Relaxed structures from a DFT study of an N vacancy near the interface of Si3N4 on Si(001)

They can include metastable forms and reference structures, such as a clean host or a free molecule. Learned potentials proposed many of the starting structures, and made any amorphous part.

A periodic cell (H18N71Si163, net moment 1 μB), relaxed in r2SCAN:
252
Lattice="11.5491 0 0 0 11.5491 0 0.5542 0.4135 28.1478" pbc="T T T"
N 6.866 3.528 0.025
Si 6.566 8.945 0.033
N 11.404 5.029 0.09
N 6.549 10.635 0.094
H 0.114 5.991 0.272
N 4.044 3.911 0.467
N 4.156 0.204 0.562
Si 9.703 0.462 0.771
Si 9.928 4.556 0.98
Si 9.723 8.475 0.962
Si 2.482 3.452 1.149
Si 5.648 3.789 1.215
Si 2.548 11.511 1.232
Si 2.817 7.72 1.322
Si 5.648 11.406 1.396
Si 5.215 7.829 1.537
Si 9.966 2.363 2.209
Si 2.129 5.66 2.342
Si 9.772 6.393 2.371
Si 5.887 5.804 2.504
Si 9.634 10.212 2.474
Si 5.994 1.906 2.573
Si 2.164 9.632 2.572
Si 2.268 1.796 2.705
Si 5.722 9.674 2.919
Si 8.036 2.158 3.721
Si 0.186 6.054 3.698
Si 0.199 2.142 3.784
Si 7.875 6.051 3.767
Si 0.1 9.883 3.764
Si 3.968 5.771 3.887
Si 7.828 9.849 3.946
Si 4.147 1.926 4.053
Si 3.845 9.733 4.213
Si 0.18 4.105 5.106
Si 7.928 4.078 5.112
Si 0.166 7.925 5.14
Si 0.163 0.221 5.194
Si 7.893 0.268 5.224
Si 7.852 7.887 5.238
Si 4.046 3.925 5.299
Si 3.95 7.701 5.316
Si 4.005 0.119 5.492
Si 9.826 4.059 6.514
Si 9.807 0.178 6.601
Si 2.06 4.03 6.561
Si 6.019 4.032 6.559
Si 2.02 7.848 6.613
Si 5.93 7.84 6.599
Si 9.808 7.859 6.552
Si 2.012 0.201 6.689
Si 6.011 0.185 6.684
Si 9.809 2.151 7.916
Si 9.809 5.949 7.935
Si 5.975 2.148 7.979
Si 2.036 2.154 7.986
Si 2.051 5.932 7.96
Si 5.965 5.933 7.959
Si 2.063 9.767 7.978
Si 5.968 9.756 7.976
Si 9.802 9.768 7.953
Si 4.006 2.157 9.296
Si 7.907 2.152 9.317
Si 11.682 2.152 9.349
Si 11.707 5.933 9.339
Si 4.006 5.958 9.287
Si 7.885 5.951 9.313
Si 7.88 9.741 9.342
Si 4.015 9.776 9.309
Si 11.71 9.746 9.355
Si 4.012 0.189 10.598
Si 7.887 0.187 10.604
Si 11.708 0.178 10.629
Si 3.997 4.072 10.684
Si 7.878 4.069 10.716
Si 11.71 4.061 10.745
Si 4.011 7.848 10.703
Si 7.868 7.821 10.742
Si 11.719 7.818 10.751
Si 5.946 0.226 11.925
Si 2.096 0.21 11.958
Si 5.915 4.088 12.047
Si 9.791 11.677 11.972
Si 2.107 4.082 12.098
Si 9.791 4.073 12.098
Si 2.113 7.833 12.124
Si 5.915 7.832 12.105
Si 9.789 7.787 12.115
Si 5.879 2.129 13.317
Si 9.792 2.062 13.277
Si 2.071 9.86 13.328
Si 5.978 9.875 13.282
Si 2.134 2.107 13.357
Si 9.792 9.764 13.36
Si 2.134 5.932 13.604
Si 5.88 5.916 13.567
Si 9.794 5.92 13.601
Si 7.842 2.014 14.549
Si 11.714 2.037 14.601
Si 4.044 10.024 14.57
Si 7.863 9.744 14.69
Si 11.709 9.793 14.715
Si 4.018 2.199 14.787
Si 7.806 5.842 14.936
Si 11.756 5.934 14.992
Si 4.02 5.926 15.115
Si 4.132 8.22 15.967
Si 7.848 11.716 15.955
Si 11.642 11.739 16.026
Si 4.02 0.286 16.119
Si 7.833 3.734 16.1
Si 11.683 3.805 16.108
Si 7.788 7.868 16.159
Si 11.854 7.994 16.244
Si 3.975 3.807 16.573
H 9.631 9.809 17.132
Si 9.692 0.684 17.307
Si 9.763 3.15 17.3
Si 9.764 8.321 17.311
Si 2.003 0.267 17.389
Si 2.38 8.699 17.393
Si 6.017 11.684 17.412
Si 5.916 8.51 17.466
Si 6.131 3.184 17.666
Si 1.785 3.342 17.73
N 6.061 10.108 18.196
N 2.151 10.278 18.25
N 6.245 1.527 18.486
N 1.63 1.668 18.477
N 2.78 7.461 18.559
N 5.661 7.333 18.721
H 6.369 6.604 18.766
N 9.747 3.967 18.904
N 1.287 4.565 18.931
H 11.591 7.284 18.921
H 6.789 10.078 18.92
N 6.57 4.285 18.982
N 3.967 5.085 19.429
Si 4.183 6.814 19.4
Si 9.977 11.171 19.428
N 11.198 9.921 19.453
Si 1.366 7.414 19.558
Si 9.89 8.724 19.617
Si 8.155 4.037 19.702
Si 11.293 4.251 19.753
Si 1.318 10.206 19.796
Si 0.835 1.396 20.065
N 8.81 10.079 20.134
Si 5.259 4.209 20.214
N 10.736 0.853 20.287
Si 6.315 1.643 20.269
Si 2.414 4.955 20.256
H 10.124 1.623 20.538
N 1.699 8.8 20.569
N 4.917 2.595 20.698
N 7.706 2.618 20.678
N 0.513 2.95 20.655
N 1.727 6.401 20.826
H 4.076 9.992 20.839
N 1.735 11.608 20.812
N 9.342 7.75 20.971
H 6.204 8.584 21.016
N 8.362 5.042 21.103
N 4.185 7.165 21.173
N 10.939 5.07 21.264
N 5.926 0.48 21.493
Si 2.628 7.768 21.538
H 6.528 5.64 21.565
Si 8.403 9.195 21.589
N 5.737 5.013 21.67
Si 9.587 6.14 21.676
N 6.688 9.148 21.714
N 3.045 4.485 21.817
N 4.042 10.128 21.852
Si 11.242 3.495 22.042
Si 8.255 3.581 22.018
Si 4.603 1.619 22.153
Si 4.298 5.726 22.217
Si 2.861 11.39 22.193
Si 5.736 10.477 22.259
N 9.769 2.782 22.366
H 11.609 8.773 22.496
Si 2.53 3.214 22.827
H 11.045 11.58 22.775
N 11.327 7.973 23.052
N 2.439 8.061 23.132
N 0.835 3.056 23.204
N 8.995 9.529 23.224
N 9.301 6.407 23.415
N 7.981 3.79 23.731
N 8.213 0.928 23.834
N 5.301 1.921 23.789
Si 9.836 8.073 23.83
N 2.19 10.849 23.788
N 10.922 11.517 23.786
Si 9.103 2.396 23.897
N 4.235 5.945 23.927
Si 1.119 7.43 23.934
N 6.072 10.755 23.971
N 1.359 5.79 24.117
Si 9.246 11.072 24.159
H 4.451 7.875 24.271
Si 2.708 9.232 24.33
Si 6.55 0.837 24.389
N 3.068 3.541 24.399
Si 8.404 5.316 24.483
H 0.604 5.282 24.572
N 4.324 8.777 24.723
Si 0.844 11.536 24.739
Si 12.001 2.74 24.829
Si 2.835 5.222 24.766
N 7.055 6.287 24.886
Si 5.513 5.613 25.021
N 10.29 2.503 25.053
Si 4.449 2.77 25.064
N 1.425 8.437 25.326
Si 5.579 9.74 25.284
N 1.315 1.482 25.515
N 10.113 8.389 25.554
N 5.249 4.106 25.78
N 8.823 10.83 25.837
N 11.954 4.071 25.905
N 9.129 4.875 26.012
N 6.566 0.987 26.141
N 11.917 10.716 26.118
Si 10.313 3.704 26.245
N 3.92 1.731 26.333
N 6.995 8.826 26.28
Si 11.678 9.041 26.251
Si 8.834 9.22 26.348
Si 6.784 7.059 26.445
N 2.826 5.333 26.503
N 4.748 10.569 26.495
N 5.216 6.484 26.578
Si 2.304 1.714 26.943
Si 5.035 0.62 26.985
H 4.041 10.024 26.97
Si 7.994 11.934 26.997
Si 4.458 5.032 27.072
Si 1.421 4.57 27.165
H 10.265 3.239 27.628
Si 8.597 5.075 27.681
N 7.812 6.579 27.689
Si 11.996 11.084 27.8
N 9.018 1.328 27.876
N 2.053 3.176 27.944
H 2.987 8.317 28.04
N 11.604 9.263 28.014
N 2.032 11.882 27.994
H 7.756 2.972 28.11
H 8.408 7.309 28.067
N 8.85 9.004 28.059

A periodic cell (H18N71Si163, charge -1), relaxed in r2SCAN:
252
Lattice="11.5491 0 0 0 11.5491 0 0.5542 0.4135 28.1478" pbc="T T T"
Si 6.59 8.883 0.018
N 6.635 10.568 0.145
N 11.412 4.989 0.158
H 0.136 5.947 0.344
N 4.057 3.852 0.39
N 4.213 0.2 0.529
Si 9.754 0.455 0.818
Si 9.751 8.473 0.941
Si 9.908 4.553 1.004
Si 2.517 3.429 1.123
Si 5.645 3.756 1.162
Si 2.605 11.508 1.198
Si 2.831 7.705 1.313
Si 5.687 11.372 1.385
Si 5.226 7.805 1.534
Si 9.969 2.368 2.233
Si 2.155 5.643 2.333
Si 9.79 6.4 2.379
Si 5.891 5.772 2.48
Si 2.187 9.631 2.549
Si 9.65 10.193 2.477
Si 6.008 1.89 2.554
Si 2.293 1.783 2.689
Si 5.724 9.652 2.919
Si 8.036 2.158 3.726
Si 0.208 6.042 3.694
Si 0.222 2.14 3.78
Si 7.877 6.048 3.757
Si 0.121 9.874 3.753
Si 3.985 5.759 3.883
Si 7.833 9.841 3.941
Si 4.165 1.921 4.045
Si 3.849 9.726 4.209
Si 0.198 4.101 5.108
Si 7.935 4.08 5.112
Si 0.183 7.919 5.134
Si 0.174 0.215 5.186
Si 7.896 0.263 5.221
Si 7.853 7.882 5.235
Si 4.056 3.918 5.298
Si 3.956 7.694 5.314
Si 4.011 0.115 5.486
Si 9.835 4.059 6.51
Si 9.816 7.859 6.542
Si 9.814 0.179 6.593
Si 2.072 4.03 6.566
Si 6.026 4.036 6.56
Si 2.029 7.845 6.616
Si 5.933 7.843 6.6
Si 2.019 0.201 6.686
Si 6.015 0.185 6.683
Si 9.812 2.153 7.912
Si 9.815 5.952 7.932
Si 9.805 9.769 7.946
Si 2.04 2.153 7.988
Si 5.978 2.151 7.978
Si 2.055 5.933 7.966
Si 5.967 5.937 7.961
Si 2.067 9.769 7.979
Si 5.969 9.76 7.978
Si 4.01 2.164 9.298
Si 7.91 2.159 9.315
Si 11.683 2.158 9.35
Si 11.707 5.939 9.343
Si 4.009 5.966 9.294
Si 7.888 5.959 9.312
Si 7.883 9.749 9.341
Si 4.016 9.784 9.314
Si 11.71 9.753 9.356
Si 4.012 0.199 10.602
Si 7.885 0.196 10.604
Si 11.703 0.187 10.633
Si 3.997 4.08 10.689
Si 7.878 4.078 10.715
Si 11.705 4.067 10.749
Si 7.867 7.831 10.743
Si 4.01 7.858 10.709
Si 11.715 7.827 10.755
Si 5.946 0.242 11.928
Si 2.093 0.226 11.961
Si 9.784 11.693 11.978
Si 2.103 4.094 12.1
Si 5.916 4.101 12.051
Si 9.785 4.084 12.103
Si 2.108 7.846 12.128
Si 5.915 7.846 12.11
Si 9.783 7.802 12.123
Si 5.875 2.145 13.324
Si 9.776 2.077 13.291
Si 2.066 9.878 13.33
Si 5.976 9.891 13.286
Si 2.126 2.123 13.365
Si 9.782 9.782 13.368
Si 2.126 5.945 13.607
Si 5.878 5.929 13.572
Si 9.785 5.932 13.607
Si 7.827 2.032 14.573
Si 11.702 2.061 14.607
Si 4.04 10.047 14.57
Si 7.853 9.766 14.705
Si 11.701 9.821 14.716
Si 4.012 2.225 14.794
Si 7.798 5.854 14.95
Si 11.746 5.953 14.995
Si 4.014 5.941 15.116
Si 4.13 8.237 15.958
Si 7.831 11.734 15.983
Si 11.628 11.766 16.034
Si 4.016 0.31 16.119
Si 7.801 3.75 16.13
Si 11.664 3.827 16.116
Si 7.783 7.886 16.167
Si 11.846 8.021 16.236
Si 3.96 3.832 16.588
H 9.621 9.839 17.107
Si 9.682 0.707 17.326
Si 9.742 3.171 17.314
Si 9.761 8.357 17.31
Si 1.998 0.301 17.385
Si 2.379 8.722 17.379
Si 5.994 11.705 17.447
Si 5.902 8.515 17.474
Si 6.096 3.196 17.714
Si 1.767 3.373 17.739
N 6.031 10.113 18.203
N 2.155 10.303 18.223
N 6.197 1.55 18.514
N 1.628 1.701 18.474
N 2.762 7.458 18.522
H 6.332 6.573 18.738
N 5.63 7.307 18.692
N 9.723 3.977 18.915
N 1.251 4.589 18.93
H 11.573 7.336 18.881
N 6.527 4.293 19.028
H 6.697 10.089 18.984
Si 4.151 6.801 19.39
N 11.212 9.958 19.435
N 3.93 5.068 19.473
Si 1.347 7.45 19.522
Si 9.988 11.203 19.454
Si 9.91 8.753 19.617
Si 8.123 4.039 19.723
Si 11.272 4.253 19.764
Si 1.337 10.254 19.785
Si 0.868 1.426 20.09
N 8.837 10.097 20.153
N 10.764 0.882 20.298
Si 6.301 1.615 20.336
Si 5.223 4.191 20.297
Si 2.359 4.974 20.293
N 1.708 8.834 20.522
H 10.159 1.631 20.623
N 7.708 2.62 20.685
N 0.54 2.982 20.689
N 4.93 2.584 20.822
N 1.67 6.446 20.8
N 1.78 11.637 20.798
N 9.354 7.753 20.949
H 4.102 9.813 20.893
H 6.237 8.498 21.021
N 8.349 5.04 21.124
N 4.146 7.211 21.137
N 10.925 5.088 21.262
N 6.079 0.378 21.439
Si 2.587 7.799 21.517
H 6.503 5.675 21.594
Si 8.414 9.191 21.588
N 5.701 5.067 21.717
Si 9.575 6.149 21.664
N 6.716 9.065 21.718
N 2.99 4.593 21.853
N 4.097 10.1 21.869
Si 8.281 3.559 22.019
Si 11.26 3.541 22.069
Si 4.251 5.803 22.206
Si 5.798 10.452 22.221
Si 3.008 11.45 22.157
Si 4.598 1.683 22.354
N 9.806 2.767 22.363
H 11.504 8.949 22.457
H 11.13 11.566 22.761
N 11.3 8.113 22.989
N 2.422 8.117 23.11
Si 2.445 3.763 23.246
N 9.003 9.53 23.231
N 0.796 3.237 23.305
N 9.311 6.42 23.412
N 3.517 2.551 23.494
N 8.021 3.763 23.73
N 8.358 0.848 23.839
N 5.69 1.806 23.783
Si 9.837 8.082 23.814
N 2.295 10.913 23.781
N 11.028 11.488 23.774
Si 9.136 2.364 23.888
N 4.145 6.055 23.912
Si 1.054 7.634 23.925
N 6.184 10.65 23.965
Si 9.364 11.029 24.174
N 1.123 6.041 24.289
H 4.439 7.86 24.261
Si 2.772 9.301 24.283
Si 6.742 0.684 24.415
Si 8.399 5.301 24.459
Si 2.648 5.394 24.749
H 11.914 5.487 24.654
N 4.342 8.76 24.73
Si 0.948 11.571 24.72
Si 4.559 2.56 24.842
N 7.008 6.22 24.841
Si 11.95 2.759 24.871
Si 5.432 5.585 24.933
N 10.267 2.466 25.098
N 1.46 8.607 25.299
Si 5.63 9.685 25.266
N 1.38 1.553 25.483
N 10.168 8.38 25.538
N 5.033 4.052 25.577
N 8.898 10.773 25.862
N 11.903 4.057 25.976
N 9.119 4.889 26
N 11.924 10.82 26.123
N 6.673 0.894 26.169
N 3.987 1.673 26.244
Si 11.703 9.135 26.232
Si 10.265 3.691 26.267
N 7.02 8.754 26.274
Si 8.863 9.157 26.34
Si 6.753 6.98 26.409
N 2.761 5.341 26.497
N 5.195 6.382 26.536
N 4.84 10.517 26.513
Si 5.103 0.587 26.944
Si 2.387 1.717 26.895
H 4.054 10.017 26.907
Si 4.394 4.94 26.976
Si 8.074 11.864 27.036
Si 1.398 4.551 27.19
H 10.13 3.234 27.645
Si 8.586 5.052 27.67
N 7.758 6.528 27.686
Si 12.041 11.131 27.807
N 9.072 1.283 27.916
N 2.107 3.16 27.919
H 8.374 7.268 28.022
H 2.998 8.295 28.033
N 8.874 8.916 28.049
N 11.622 9.312 27.998
N 2.095 11.892 27.963
H 7.766 2.926 28.083
N 7.418 3.892 28.124

A periodic cell (H18N71Si163, charge +1), relaxed in r2SCAN:
252
Lattice="11.5491 0 0 0 11.5491 0 0.5542 0.4135 28.1478" pbc="T T T"
N 6.853 3.529 0.018
N 11.393 5.027 0.075
Si 6.569 8.948 0.056
N 6.547 10.638 0.104
H 0.112 5.984 0.274
N 4.038 3.918 0.466
N 4.154 0.204 0.57
Si 9.706 0.457 0.793
Si 9.924 4.55 0.981
Si 9.722 8.464 0.976
Si 2.476 3.459 1.155
Si 5.644 3.792 1.219
Si 2.546 11.512 1.245
Si 2.814 7.725 1.326
Si 5.647 11.41 1.412
Si 5.211 7.828 1.547
Si 9.967 2.364 2.218
Si 2.125 5.665 2.345
Si 9.769 6.385 2.374
Si 5.885 5.803 2.51
Si 9.631 10.205 2.482
Si 5.993 1.912 2.579
Si 2.162 9.633 2.581
Si 2.266 1.801 2.709
Si 5.721 9.674 2.929
Si 8.036 2.159 3.727
Si 0.183 6.054 3.702
Si 0.199 2.144 3.791
Si 7.873 6.048 3.773
Si 0.098 9.883 3.77
Si 3.966 5.77 3.889
Si 7.827 9.848 3.954
Si 4.145 1.928 4.057
Si 3.842 9.733 4.22
Si 0.18 4.107 5.111
Si 7.928 4.077 5.118
Si 0.164 7.925 5.143
Si 0.163 0.222 5.198
Si 7.893 0.269 5.228
Si 7.852 7.885 5.242
Si 4.045 3.925 5.303
Si 3.949 7.699 5.319
Si 4.004 0.12 5.495
Si 9.826 4.059 6.518
Si 9.807 0.179 6.604
Si 2.061 4.031 6.564
Si 6.019 4.031 6.561
Si 2.019 7.847 6.613
Si 5.929 7.838 6.6
Si 9.807 7.858 6.555
Si 2.011 0.202 6.69
Si 6.011 0.186 6.687
Si 9.809 2.151 7.918
Si 9.81 5.949 7.937
Si 5.976 2.148 7.981
Si 2.037 2.154 7.987
Si 2.052 5.932 7.96
Si 5.966 5.932 7.96
Si 2.064 9.767 7.976
Si 5.969 9.755 7.975
Si 9.803 9.768 7.952
Si 4.007 2.157 9.296
Si 7.908 2.152 9.318
Si 11.684 2.152 9.35
Si 7.885 5.95 9.313
Si 11.708 5.933 9.338
Si 4.007 5.958 9.286
Si 7.881 9.74 9.34
Si 4.016 9.775 9.306
Si 11.712 9.746 9.353
Si 4.014 0.187 10.595
Si 7.889 0.185 10.602
Si 11.711 0.177 10.626
Si 3.998 4.073 10.682
Si 7.88 4.069 10.715
Si 11.712 4.062 10.743
Si 4.013 7.848 10.699
Si 7.87 7.821 10.74
Si 11.722 7.818 10.747
Si 5.948 0.224 11.921
Si 2.1 0.207 11.955
Si 5.915 4.089 12.043
Si 9.795 11.674 11.967
Si 2.108 4.083 12.095
Si 9.794 4.074 12.094
Si 2.115 7.833 12.119
Si 5.916 7.832 12.1
Si 9.792 7.787 12.109
Si 2.139 2.106 13.349
Si 5.882 2.129 13.31
Si 9.799 2.06 13.267
Si 2.074 9.858 13.327
Si 5.979 9.873 13.278
Si 9.795 9.762 13.356
Si 2.137 5.934 13.598
Si 5.883 5.918 13.56
Si 9.799 5.923 13.595
Si 7.849 2.018 14.533
Si 11.721 2.029 14.592
Si 4.046 10.023 14.568
Si 7.865 9.743 14.682
Si 11.71 9.786 14.712
Si 4.022 2.196 14.78
Si 7.81 5.851 14.926
Si 11.761 5.935 14.986
Si 4.024 5.931 15.108
Si 7.851 11.72 15.936
Si 4.131 8.223 15.972
Si 11.644 11.732 16.021
Si 4.018 0.286 16.116
Si 7.855 3.742 16.078
Si 11.697 3.801 16.092
Si 7.782 7.872 16.156
Si 11.851 7.989 16.246
Si 3.986 3.811 16.555
H 9.629 9.806 17.148
Si 9.69 0.684 17.293
Si 9.78 3.153 17.284
Si 9.758 8.315 17.31
Si 2.001 0.258 17.387
Si 2.373 8.696 17.394
Si 6.023 11.694 17.39
Si 5.916 8.529 17.467
Si 6.153 3.208 17.634
Si 1.797 3.333 17.71
N 6.069 10.13 18.195
N 2.144 10.274 18.265
N 6.259 1.544 18.464
N 1.63 1.662 18.476
N 2.781 7.461 18.568
N 5.67 7.373 18.749
H 6.392 6.66 18.808
N 9.778 3.986 18.888
N 1.311 4.557 18.922
H 11.589 7.247 18.931
H 6.824 10.099 18.892
N 6.613 4.313 18.955
N 3.998 5.107 19.433
Si 4.191 6.839 19.403
Si 9.957 11.169 19.41
N 11.176 9.916 19.465
Si 1.366 7.388 19.558
Si 9.864 8.723 19.616
Si 8.194 4.059 19.68
Si 11.312 4.263 19.744
Si 1.292 10.183 19.791
Si 0.802 1.4 20.037
N 8.786 10.083 20.129
Si 6.366 1.672 20.22
Si 5.321 4.263 20.178
Si 2.44 4.933 20.229
N 10.708 0.864 20.265
H 10.09 1.641 20.473
N 7.754 2.627 20.645
N 0.515 2.95 20.647
N 1.681 8.781 20.577
N 4.994 2.654 20.686
N 1.746 6.369 20.829
H 4.065 10.258 20.842
N 1.683 11.607 20.82
N 9.325 7.76 20.982
H 6.189 8.688 20.974
N 8.379 5.05 21.093
N 4.179 7.171 21.191
N 10.949 5.073 21.265
N 5.951 0.539 21.502
Si 2.609 7.745 21.541
H 6.544 5.686 21.585
Si 8.389 9.212 21.594
N 5.765 5.04 21.66
Si 9.592 6.15 21.68
N 6.66 9.202 21.717
N 3.063 4.406 21.79
N 4.024 10.323 21.864
Si 11.237 3.492 22.026
Si 8.273 3.59 22.003
Si 4.782 1.737 22.152
Si 4.315 5.721 22.21
Si 2.711 11.398 22.224
Si 5.745 10.538 22.293
N 9.775 2.781 22.367
H 11.602 8.765 22.488
Si 2.49 3.221 22.841
H 11.035 11.585 22.79
N 11.324 7.971 23.055
N 2.434 8.086 23.128
N 0.831 3.011 23.192
N 8.984 9.532 23.23
N 9.3 6.409 23.417
N 7.981 3.796 23.716
N 8.22 0.935 23.842
N 5.356 1.959 23.804
Si 9.832 8.076 23.835
N 2.156 10.86 23.809
N 10.911 11.516 23.8
Si 9.102 2.406 23.896
N 4.231 5.93 23.914
Si 1.121 7.433 23.933
N 6.078 10.786 23.995
N 1.373 5.785 24.088
H 4.469 7.905 24.228
Si 9.239 11.071 24.173
Si 2.706 9.231 24.349
Si 6.581 0.852 24.43
N 3.086 3.513 24.375
Si 8.4 5.319 24.482
H 0.615 5.284 24.552
N 4.336 8.797 24.694
Si 11.99 2.731 24.837
Si 2.839 5.214 24.758
Si 0.81 11.542 24.773
N 7.05 6.291 24.882
Si 5.51 5.62 25.022
N 10.286 2.508 25.053
Si 4.463 2.77 25.085
N 1.424 8.435 25.332
Si 5.589 9.745 25.298
N 1.309 1.482 25.525
N 10.11 8.392 25.557
N 5.244 4.115 25.781
N 8.814 10.831 25.846
N 11.957 4.08 25.883
N 9.122 4.875 26.009
N 11.906 10.71 26.14
N 6.57 1.001 26.167
Si 10.314 3.715 26.245
N 3.92 1.722 26.328
N 6.991 8.83 26.276
Si 11.672 9.034 26.269
Si 6.778 7.066 26.445
Si 8.828 9.22 26.358
N 2.824 5.322 26.486
N 4.74 10.571 26.496
N 5.205 6.495 26.567
Si 5.036 0.617 27.003
Si 2.304 1.71 26.957
H 4.071 10.011 27.009
Si 8.002 11.936 27.021
Si 4.454 5.042 27.077
Si 1.416 4.567 27.16
H 10.288 3.239 27.623
Si 8.589 5.074 27.684
N 7.807 6.579 27.682
Si 11.996 11.075 27.827
N 9.034 1.331 27.883
N 2.052 3.177 27.938
H 2.991 8.326 28.041
N 11.605 9.249 28.027
N 2.034 11.877 27.999
H 7.746 2.974 28.11
H 8.394 7.308 28.077
N 8.848 9.002 28.065
